Relaxed structures from a DFT study of interstitial C in ZrO2 (P21/c)

They can include metastable forms, forms that only their symmetry keeps from distorting, and reference structures, such as a clean host or a free molecule. Many lattices were held, and may come from another functional. Learned potentials proposed many of the starting structures, and made any amorphous part.

A supercell with the defect (1 C, 96 O and 48 Zr atoms, charge -1, net moment 1 μB), relaxed in HSE06:
145
Lattice="-4.2917 -10.4497 -5.2508 4.2917 -10.4497 5.2508 -11.1685 5.2249 5.2802" pbc="T T T"
Zr -3.464 -10.258 -3.723
O -4.922 -9.03 -2.7
O -4.483 -11.802 -2.469
O -4.501 -6.539 -2.493
O -2.628 -4.381 -1.871
O -2.602 -14.783 -1.823
O -7.784 -9.598 -1.824
O -2.628 -9.562 -1.831
Zr -6.058 -10.651 -1.512
Zr -6.07 -5.44 -1.516
Zr -3.815 -13.286 -1.095
Zr -8.976 -8.067 -1.098
Zr -3.812 -8.048 -1.096
O -2.082 -17.406 -0.822
O -2.096 -12.17 -0.791
O -12.376 -6.964 -0.79
O -7.25 -6.96 -0.805
O -2.092 -6.948 -0.792
O -7.288 -12.112 -0.689
O -0.244 -19.625 -0.107
O -5.388 -14.38 -0.116
O -0.226 -14.402 -0.124
O -10.529 -9.185 -0.098
O -5.389 -9.19 -0.11
O -0.227 -9.184 -0.124
O -10.536 -3.961 -0.101
O -5.4 -3.962 -0.116
O -0.185 -3.99 -0.143
O -4.919 -11.716 0.144
O -10.067 -6.496 0.14
O -4.93 -6.503 0.135
O -3.007 -3.637 0.691
O -3.058 -13.937 0.807
O -8.2 -8.739 0.801
O -3.053 -8.736 0.797
O -13.374 -3.534 0.823
O -8.208 -3.504 0.816
Zr -1.276 -2.456 1.023
Zr -1.379 -18.053 1.113
Zr -6.498 -12.824 1.125
Zr -1.337 -12.833 1.101
Zr -11.652 -7.61 1.123
Zr -6.494 -7.62 1.113
Zr -1.335 -7.622 1.11
Zr -11.667 -2.412 1.122
Zr -6.492 -2.383 1.118
C -2.153 -0.421 1.307
Zr 0.903 -15.463 1.515
Zr -4.253 -15.435 1.533
Zr -9.401 -10.226 1.548
Zr -4.246 -10.228 1.538
Zr 0.907 -10.231 1.536
Zr -9.4 -5.004 1.546
Zr -4.238 -5.002 1.524
Zr 0.931 -5.016 1.525
Zr -4.231 0.226 1.51
O -2.504 -16.487 1.818
O -2.533 -11.343 1.841
O -7.688 -6.121 1.843
O -7.704 -0.896 1.839
O -7.7 -11.347 1.886
O -12.858 -6.124 1.853
O -2.544 -6.148 1.858
O -2.818 -1.417 2.037
O -5.815 -14.324 2.524
O -0.657 -14.32 2.505
O -10.96 -9.103 2.527
O -5.815 -9.106 2.515
O -0.663 -9.106 2.505
O -10.965 -3.888 2.528
O -5.804 -3.881 2.511
O -0.623 -3.902 2.507
O -5.832 1.385 2.54
O -0.202 -11.793 2.743
O -5.343 -16.997 2.756
O -10.503 -11.796 2.779
O -5.36 -11.786 2.774
O -10.514 -6.564 2.769
O -5.364 -6.571 2.766
O -0.202 -6.565 2.753
O -10.518 -1.353 2.775
O -5.415 -1.339 2.775
O -8.632 -14.782 3.442
O -3.492 -14.773 3.44
O -3.482 -9.553 3.432
O -8.636 -9.544 3.447
O -8.632 -4.329 3.444
O -3.463 -4.291 3.404
O -8.638 0.881 3.427
O 1.636 -9.591 3.487
Zr -6.917 -15.896 3.741
Zr -1.762 -10.674 3.736
Zr -12.093 -5.441 3.741
Zr -6.915 -5.44 3.743
Zr -1.772 -5.435 3.727
Zr -12.076 -0.232 3.742
Zr -6.93 -0.218 3.745
Zr -12.064 -10.671 3.756
Zr -6.934 -10.674 3.757
Zr 0.475 -13.326 4.13
Zr -9.815 2.397 4.149
Zr -9.843 -13.3 4.189
Zr -4.681 -13.278 4.174
Zr -4.675 -8.057 4.166
Zr -9.832 -8.048 4.178
Zr 0.469 -8.032 4.171
Zr -9.831 -2.835 4.183
Zr -4.664 -2.813 4.171
O 2.261 -12.337 4.327
O -8.13 -12.176 4.486
O -2.971 -12.159 4.474
O -8.12 -6.931 4.481
O -2.98 -6.928 4.471
O -8.123 -1.72 4.487
O -6.244 -9.176 5.145
O -1.114 -9.19 5.132
O -6.239 -3.948 5.146
O -10.95 -11.722 5.405
O -5.803 -11.724 5.397
O -0.62 -11.741 5.367
O -10.937 -6.489 5.403
O -5.792 -6.487 5.392
O -0.669 -6.449 5.365
O -10.937 -1.284 5.411
O -5.793 -1.269 5.406
O -10.829 3.908 5.352
O -9.069 -8.722 6.072
O -3.917 -8.725 6.063
O 1.075 -8.463 6.117
O -9.073 -3.499 6.094
O -3.91 -3.519 6.06
O -9.049 1.705 6.063
Zr -7.361 -7.601 6.383
Zr -2.196 -7.609 6.366
Zr -7.347 -2.397 6.384
Zr -5.112 -10.228 6.788
Zr -5.117 -5.004 6.807
O -8.549 -11.359 7.093
O -8.542 -6.088 7.111
O -3.399 -6.122 7.104
O -8.532 -0.894 7.109
O -6.677 -9.107 7.765
O -6.681 -3.885 7.795
O -6.222 -6.566 8.011
Zr -7.823 -5.476 9.068
